Relaxed structures: amorphous B65N35 at 2.966 g/cm³

A learned potential made each cell by melting and quenching, and DFT then relaxed it at 0 K.

A cell of the glass, at a fixed density (B65N35), relaxed in r2SCAN+rVV10:
100
Lattice="8.741 0 0 0 8.741 0 0 0 8.741" pbc="T T T"
B 2.46 0.442 0.235
N 7.459 4.96 0.238
B 5.761 0.646 0.299
N 4.901 5.035 0.442
N 7.592 2.48 0.531
N 1.445 2.643 0.467
B 3.696 8.034 0.469
B 0.155 5.221 0.698
B 0.284 7.575 0.737
B 1.591 4.084 0.762
B 6.215 5.639 0.771
N 2.995 6.714 0.788
N 7.083 0.166 0.964
B 4.664 2.207 1.04
B 7.458 3.798 1.29
B 3.765 5.518 1.441
B 1.3 0.138 1.478
B 1.762 7.223 1.538
B 3.393 0.986 1.618
B 7.749 1.371 1.569
N 6.365 6.646 1.706
N 2.738 4.429 1.761
B 0.255 6.427 1.78
B 7.469 7.623 1.839
B 1.203 2.395 2.034
N 0.405 1.089 2.221
B 3.534 3.217 2.194
B 0.281 3.925 2.216
N 6.315 3.873 2.504
N 2.611 2.135 2.601
B 5.119 2.88 2.62
B 3.867 8.34 2.638
B 5.338 6.943 2.718
N 4.365 5.752 2.888
B 2.205 8.15 2.923
N 7.213 1.726 2.975
B 1.527 6.539 3.022
B 1.93 4.882 3.118
B 5.805 1.292 3.245
B 7.541 3.262 3.177
B 0.27 5.484 3.154
B 5.194 4.546 3.331
N 7.806 7.982 3.389
B 5.25 8.465 3.425
B 8.229 0.77 3.496
B 3.135 5.873 3.813
B 0.198 7.101 3.959
B 2.514 1.849 4.089
N 2.037 0.313 4.155
B 6.492 7.468 4.154
B 3.356 8.254 4.426
N 7.867 3.721 4.646
B 5.162 1.937 4.666
B 8.418 5.187 4.748
N 5.286 4.477 4.832
B 2.201 4.24 4.871
N 3.038 6.783 4.95
N 8.404 1.175 5.039
N 3.773 2.145 4.958
N 1.584 2.784 4.956
B 5.663 0.048 5.11
N 7.039 6.299 5.25
B 0.972 0.228 5.29
B 0.101 2.649 5.299
B 6.555 3.695 5.401
B 3.898 3.845 5.431
N 0.429 7.517 5.449
B 6.913 1.076 5.517
N 1.066 5.153 5.709
N 6.147 2.318 5.78
B 1.665 6.593 5.829
N 4.216 8.665 5.805
B 5.842 5.529 5.899
B 3.426 1.228 6.177
B 7.796 7.201 6.157
B 3.776 7.204 6.255
N 1.866 0.759 6.372
B 1.748 2.287 6.489
N 6.515 4.394 6.753
N 4.92 6.352 6.826
N 0.411 2.882 6.964
B 4.051 3.6 7.119
B 0.545 4.551 7.082
N 2.411 7.122 7.081
B 5.699 3.05 7.154
N 3.095 2.388 7.255
N 7.184 7.649 7.391
B 7.654 4.726 7.519
B 1.976 8.515 7.502
B 5.706 7.391 7.638
B 4.041 5.222 7.762
B 2.591 6.013 8.158
B 0.163 2.255 8.379
N 1.31 5.048 8.371
N 4.997 8.214 8.543
B 7.886 8.429 8.466
B 0.76 0.166 8.563
B 2.72 1.993 8.634
B 6.113 2.258 8.64
B 4.84 3.559 8.67

A cell of the glass, at a fixed density (B65N35), relaxed in r2SCAN+rVV10:
100
Lattice="8.741 0 0 0 8.741 0 0 0 8.741" pbc="T T T"
B 0.261 0.025 0.144
B 6.447 8.419 0.091
B 4.821 2.843 0.511
B 4.016 4.457 0.509
B 3.592 1.59 0.581
N 7.193 5.459 0.571
N 8.538 2.437 0.733
N 2.268 2.347 0.755
B 7.953 6.614 0.926
N 3.517 0.194 0.984
B 2.292 5.052 1.106
B 2.816 6.636 1.081
B 4.754 6.711 1.172
B 2.171 8.227 1.347
B 7.327 2.315 1.413
N 6.084 3.144 1.351
N 0.851 0.198 1.476
B 0.996 1.78 1.497
B 3.365 3.186 1.451
B 6.426 4.71 1.536
N 6.339 8.639 1.534
N 4.894 5.264 1.587
N 8.535 6.812 2.231
B 3.994 8.163 2.22
B 6.784 0.954 2.434
B 5.627 7.725 2.408
N 2.746 7.423 2.469
B 1.956 4.684 2.76
B 0.146 8.191 2.798
B 5.493 2.916 2.869
N 3.974 3.39 2.87
B 4.391 4.8 2.949
N 7.118 4.858 2.895
N 0.817 1.996 3.002
B 8.321 5.671 3.096
N 5.531 1.48 3.211
N 7.747 0.321 3.447
B 4.319 0.672 3.391
B 8.14 1.745 3.428
B 1.327 3.327 3.465
B 6.623 3.729 3.831
B 2.303 7.191 3.872
N 6.044 7.229 3.866
N 3.024 1.287 3.966
B 3.059 2.828 3.994
B 6.812 5.907 4.045
N 2.145 5.521 4.066
N 1.107 8.197 4.095
B 1.522 1.053 4.216
B 0.82 4.798 4.226
N 7.71 2.779 4.447
N 4.505 5.37 4.362
B 6.815 8.49 4.588
B 5.564 0.888 4.678
B 4.769 6.847 4.723
B 8.419 6.011 4.761
N 3.389 7.596 4.847
B 3.797 0.381 5.047
B 0.424 3.226 4.955
B 5.759 4.678 5.054
B 3.183 4.953 5.106
B 0.25 7.549 5.211
N 3.46 3.406 5.374
N 1.072 1.93 5.477
B 4.989 3.276 5.624
N 5.707 1.984 5.723
B 7.122 5.462 5.738
B 7.209 2.301 5.82
B 0.058 4.68 5.844
N 7.833 8.326 5.851
N 4.886 6.873 6.212
B 3.451 7.034 6.321
N 2.799 5.564 6.492
B 7.654 0.854 6.609
B 3.677 0.741 6.75
B 3.119 2.825 6.815
B 5.998 4.188 6.797
B 1.287 5.637 6.844
N 0.828 7.069 6.772
B 1.206 1.882 6.939
B 7.687 3.718 6.935
B 5.513 1.301 7.048
N 7.051 6.34 6.958
B 8.078 7.36 7.11
B 5.696 6.818 7.273
N 3.068 8.143 7.341
B 1.592 8.16 7.289
N 0.83 0.601 7.644
B 0.052 4.692 7.576
N 6.585 0.695 7.694
B 4.576 3.668 7.726
B 2.973 4.573 7.701
B 4.232 1.932 7.831
B 7.154 5.142 7.885
B 1.897 2.995 8.085
B 0.238 3.164 8.239
B 1.362 4.605 8.516
N 5.284 7.356 8.579
N 8.008 7.73 8.63
B 3.722 7.815 8.727

A cell of the glass, at a fixed density (B65N35), relaxed in r2SCAN+rVV10:
100
Lattice="8.741 0 0 0 8.741 0 0 0 8.741" pbc="T T T"
N 1.158 2.521 0.139
N 6.541 6.263 0.062
N 4.263 7.352 0.239
B 4.614 4.549 0.272
N 1.944 4.901 0.34
N 3.733 3.272 0.39
N 5.951 3.792 0.384
B 8.479 2.948 0.556
B 7.151 7.47 0.616
N 8.455 8.111 0.609
B 1.713 1.273 0.73
B 6.993 4.922 0.745
B 2.301 3.575 0.918
B 5.351 6.669 0.988
N 1.874 7.278 1.029
N 5.316 1.131 1.259
B 5.08 2.776 1.271
B 3.223 7.722 1.4
B 3.776 0.661 1.468
N 4.644 5.448 1.533
B 1.885 5.92 1.45
N 6.256 7.56 1.882
B 6.273 0.29 2.09
N 1.226 0.799 2.077
N 8.404 3.107 2.094
B 8.687 8.639 2.085
N 6.929 5.173 2.269
B 3.506 6.062 2.268
N 7.51 0.76 2.493
N 2.161 3.576 2.471
N 5.056 3.218 2.64
B 5.418 4.698 2.695
N 3.543 1.176 2.933
B 7.579 2.13 2.851
B 0.91 2.968 2.885
B 8.138 4.574 2.914
B 2.249 5.075 2.877
B 0.621 5.768 2.882
B 7.037 6.638 2.892
N 8.548 7.18 2.973
B 2.081 0.783 3.237
B 3.582 7.459 3.15
B 4.085 2.51 3.395
B 4.353 0.033 3.628
B 3.394 6.002 3.976
B 4.978 5.399 4.183
N 0.507 2.573 4.286
B 7.419 2.743 4.306
N 6.37 6.442 4.295
B 0.471 7.159 4.345
N 7.776 4.248 4.447
B 1.677 5.752 4.388
N 5.451 0.089 4.512
B 2.423 7.37 4.58
B 1.459 1.573 4.823
N 4.041 2.548 4.83
B 1.286 8.648 4.756
B 5.87 7.525 5.06
B 0.357 3.813 5.195
B 6.798 5.17 5.167
N 5.396 4.558 5.355
N 1.567 4.687 5.389
B 2.826 2.235 5.465
N 6.598 2.242 5.453
B 5.82 0.997 5.584
B 5.214 3.077 5.554
B 8.568 8.147 5.661
B 2.688 4.29 6.135
B 2.444 8.286 6.128
B 0.964 0.653 6.301
B 4.357 4.567 6.497
N 0.01 3.312 6.6
N 7.304 5.518 6.575
B 8.409 6.64 6.553
N 5.906 7.51 6.584
B 7.443 2.52 6.721
N 2.509 2.928 6.809
B 7.348 8.048 6.772
B 8.142 0.799 6.946
B 5.277 0.156 6.974
N 4.904 3.039 7.032
B 3.547 0.494 7.064
B 1.175 2.617 7.332
B 7.781 4.248 7.281
B 2.174 6.991 7.278
B 6.067 6.165 7.385
N 0.784 6.391 7.543
B 1.896 0.055 7.65
N 4.644 5.451 7.634
B 3.668 2.55 7.73
B 6.164 3.041 7.851
B 3.621 6.459 7.955
B 7.414 1.796 8.313
B 7.546 0.107 8.35
B 0.748 5.219 8.437
B 4.44 8.686 8.363
B 6.005 0.825 8.619
B 3.117 0.953 8.585
N 8.242 4.43 8.708
B 1.027 7.688 8.704

A cell of the glass, at a fixed density (B65N35), relaxed in r2SCAN+rVV10:
100
Lattice="8.741 0 0 0 8.741 0 0 0 8.741" pbc="T T T"
B 2.004 3.349 0.095
N 8.378 5.239 0.084
N 4.677 1.925 0.253
B 8.111 3.619 0.265
B 6.06 2.32 0.754
B 4.933 4.505 0.808
B 2.091 1.045 0.874
N 5.395 5.982 0.906
B 2.691 6.958 0.913
B 2.483 5.217 0.971
B 7.433 7.617 1.225
B 8.357 5.951 1.422
B 3.834 1.682 1.571
N 5.859 3.585 1.568
B 4.074 6.151 1.607
B 2.324 2.61 1.651
N 8.332 3.103 1.8
B 8.285 1.591 1.949
B 1.281 6.194 1.872
B 6.468 6.341 1.888
B 0.935 0.537 1.966
B 6.763 0.993 2.153
B 0.11 7.565 2.199
B 1.845 7.785 2.286
B 3.546 7.756 2.318
B 7.138 3.869 2.399
B 3.562 4.758 2.411
B 1.872 4.723 2.477
N 7.432 5.334 2.487
N 4.085 0.497 2.6
B 0.935 3.261 2.667
B 3.593 3.084 2.833
B 5.162 3.352 2.821
B 6.646 7.899 2.793
B 5.524 0.514 3.189
B 1.474 1.576 3.352
B 4.006 6.312 3.374
N 7.994 7.458 3.405
B 1.716 6.075 3.626
N 6.445 3.34 3.694
B 2.74 7.356 3.741
B 7.856 6.021 3.793
B 3.227 0.951 3.862
B 6.695 1.872 3.908
B 5.407 6.668 4.249
B 3.041 2.571 4.323
B 0.744 3.931 4.307
N 0.55 5.518 4.383
N 0.863 1.026 4.631
N 5.593 1.136 4.64
N 6.52 5.688 4.709
N 2.987 8.454 4.722
B 8.156 1.104 4.818
B 6.762 4.162 4.945
B 1.597 8.61 5.108
N 1.91 3.242 5.196
B 4.305 1.796 5.33
N 8.255 3.883 5.335
N 7.599 8.712 5.426
N 5.368 7.598 5.568
B 6.171 0.157 5.668
N 1.024 7.614 5.836
B 8.376 7.604 5.81
B 1.27 2.006 5.862
B 8.216 2.539 5.908
B 0.125 5.245 5.851
B 4.608 3.44 6.004
N 3.757 4.684 6.014
B 3.865 8.138 5.973
N 6.064 3.561 6.143
B 6.359 6.31 6.109
B 2.444 4.112 6.348
N 7.852 6.379 6.478
N 3.908 0.902 6.554
B 4.113 5.831 6.746
N 1.346 5.179 6.791
B 1.687 6.742 6.882
N 3.195 7.038 6.922
B 6.842 2.39 6.952
N 6.25 0.941 7.146
B 2.622 1.532 7.14
B 0.25 2.065 7.318
N 5.522 5.785 7.267
B 5.73 4.102 7.539
N 2.871 3.068 7.646
B 7.311 0.224 7.881
B 4.899 0.766 7.851
N 8.602 0.779 7.941
B 8.202 6.616 7.957
B 0.906 4.698 8.145
N 0.822 7.219 8.098
N 0.577 3.21 8.235
B 4.298 3.311 8.242
B 0.941 8.614 8.188
N 2.312 0.466 8.272
N 6.836 3.08 8.338
B 3.291 7.827 8.349
B 5.627 6.985 8.42
N 7.1 7.595 8.476
N 4.729 8.156 8.452

A cell of the glass, at a fixed density (B65N35), relaxed in r2SCAN+rVV10:
100
Lattice="8.741 0 0 0 8.741 0 0 0 8.741" pbc="T T T"
B 5.001 5.435 0.033
B 2.355 4.635 0.062
B 6.539 2.03 0.265
B 7.598 7.373 0.338
N 8.705 3.322 0.41
B 4.782 0.116 0.457
B 3.748 2.362 0.469
B 0.558 0.498 0.648
N 1.211 5.572 0.552
N 5.374 3.038 0.734
N 2.527 3.225 0.835
B 2.406 0.231 0.933
B 8.26 1.855 0.87
B 5.101 7.197 0.933
N 2.579 7.438 1.084
N 3.805 0.985 1.244
N 0.019 7.836 1.204
B 6.312 8.211 1.175
B 1.213 6.803 1.465
B 8.586 4.061 1.699
B 4.809 5.663 1.69
B 5.83 4.055 1.807
B 1.183 1.23 2.142
B 3.733 7.075 2.07
N 7.284 4.392 2.202
N 6.762 0.25 2.33
B 7.438 1.602 2.284
B 1.973 2.786 2.257
N 1.027 3.992 2.637
B 8.153 8.212 2.661
B 4.108 1.112 2.765
B 3.554 5.593 3.032
N 1.195 6.553 3.021
B 4.956 4.729 3.058
B 1.888 5.207 3.101
N 0.673 0.341 3.324
B 4.816 2.906 3.341
B 4.166 8.115 3.317
B 3.187 2.349 3.435
B 5.669 0.099 3.509
N 7.562 2.078 3.619
B 7.27 4.867 3.551
N 7.627 7.233 3.638
B 1.586 7.811 3.956
B 0.818 4.004 4.107
B 0.031 6.448 4.094
N 5.968 5.09 4.16
B 0.005 1.417 4.258
B 6.24 2.156 4.261
N 8.419 4.938 4.503
B 2.724 5.053 4.537
N 3.111 7.921 4.473
B 3.718 3.427 4.648
B 6.643 7.718 4.633
B 5.549 3.717 4.722
B 2.284 2.055 4.826
N 0.946 2.679 4.811
B 3.509 6.532 4.889
B 5.994 0.663 5.197
N 0.802 7.215 5.193
B 5.905 6.088 5.32
B 3.45 0.192 5.495
N 8.579 0.909 5.704
N 2.462 1.086 5.855
B 6.489 2.811 5.876
B 2.985 4.117 5.982
B 8.109 4.807 6.027
N 4.561 6.432 6.004
N 4.768 0.312 6.145
B 4.577 3.707 6.114
B 0.311 8.316 6.112
B 7.346 0.179 6.178
B 0.257 2.35 6.178
B 1.474 6.335 6.233
N 6.889 5.693 6.431
B 6.854 7.259 6.361
N 7.813 3.262 6.483
N 0.62 5.19 6.845
B 4.049 5.251 6.81
N 5.451 2.806 6.914
B 5.053 7.673 6.883
B 1.729 4.068 7.079
N 2.199 7.13 7.217
B 4.818 1.452 7.251
B 2.332 1.56 7.279
N 1.269 2.601 7.259
B 1.345 8.22 7.371
N 3.602 1.906 7.837
B 6.823 8.606 7.78
B 6.52 5.315 7.925
B 7.612 3.243 8.06
B 5.997 3.493 8.165
N 3.591 5.414 8.224
N 5.825 0.867 8.348
B 0.234 5.63 8.293
N 4.415 7.674 8.291
N 1.668 0.456 8.36
B 3.095 6.932 8.384
B 1.347 3.191 8.59
N 7.644 6.031 8.623

A cell of the glass, at a fixed density (B65N35), relaxed in r2SCAN+rVV10:
100
Lattice="8.741 0 0 0 8.741 0 0 0 8.741" pbc="T T T"
N 0.112 2.538 0.116
B 7.032 2.71 0.139
N 6.892 4.231 0.081
N 3.015 6.164 0.268
B 2.009 7.336 0.264
N 5.745 8.631 0.335
B 2.876 4.594 0.551
B 5.876 7.032 0.68
N 4.349 4.082 0.772
N 3.316 8.352 0.807
B 4.367 2.552 0.867
B 8.411 6.299 0.903
B 8.403 8.521 1.027
N 6.016 2.281 1.287
N 7.039 6.358 1.318
B 3.776 6.961 1.262
N 0.8 7.482 1.269
B 6.67 4.914 1.495
B 6.083 0.764 1.623
B 0.52 2.953 1.583
B 0.24 4.696 1.62
B 1.795 4.215 1.817
N 7.509 0.272 1.947
N 3.273 1.945 2.017
B 3.456 0.299 2.108
B 4.969 4.593 2.084
B 1.993 2.664 2.45
B 6.252 3.367 2.401
B 4.789 6.297 2.369
B 7.997 3.65 2.645
N 4.94 0.552 2.737
B 1.34 7.802 2.672
N 2.642 8.166 3.018
B 0.195 2.097 3.235
N 5.792 6.98 3.188
B 7.966 0.525 3.322
B 4.142 1.835 3.284
B 0.319 5.094 3.333
B 4.919 3.463 3.531
B 2.336 4.319 3.574
B 3.932 5.021 3.57
N 0.32 7.931 3.701
B 5.543 8.315 3.745
B 8.52 6.574 4.011
B 6.37 6.103 4.069
B 6.546 3.208 4.22
B 8.454 3.67 4.322
N 6.807 0.304 4.376
N 3.112 1.205 4.42
B 3.143 8.397 4.439
B 1.579 1.662 4.451
B 5.425 4.813 4.537
B 1.216 4.73 4.73
N 4.514 7.825 4.899
N 7.433 6.635 5.019
B 0.905 8.521 4.981
B 6.483 1.678 5.067
B 1.81 3.157 5.139
B 4.29 6.175 5.081
B 3.891 2.044 5.288
N 2.182 7.974 5.5
B 7.281 8.161 5.522
B 7.458 3.909 5.736
N 5.066 1.464 5.924
N 1.105 5.586 5.893
B 0.553 1.309 6.041
N 3.068 3.054 5.993
B 0.187 3.147 6.122
B 5.881 4.559 6.103
N 8.646 8.572 6.054
B 7.282 5.638 6.201
B 4.916 8.572 6.194
B 7.465 2.208 6.34
B 2.059 6.585 6.288
N 3.489 5.852 6.408
N 6.305 8.126 6.717
B 3.461 4.272 6.797
B 0.096 5.065 6.796
B 2.415 8.537 6.934
N 4.999 3.904 7.135
B 5.225 2.265 7.244
B 6.39 6.64 7.248
N 1.715 1.212 7.324
N 3.904 8.216 7.289
B 0.12 7.764 7.364
B 2.769 2.375 7.509
B 8.021 6.343 7.641
N 1.593 7.479 7.583
N 6.673 1.896 7.657
B 3.961 6.604 7.683
B 6.738 0.328 7.939
B 0.775 3.721 7.863
N 2.356 3.828 7.994
B 0.5 1.286 8.219
N 5.331 6.197 8.199
N 8.306 0.116 8.337
N 4.102 1.818 8.258
B 5.392 4.604 8.413
B 4.257 0.225 8.539
B 8.325 4.933 8.56
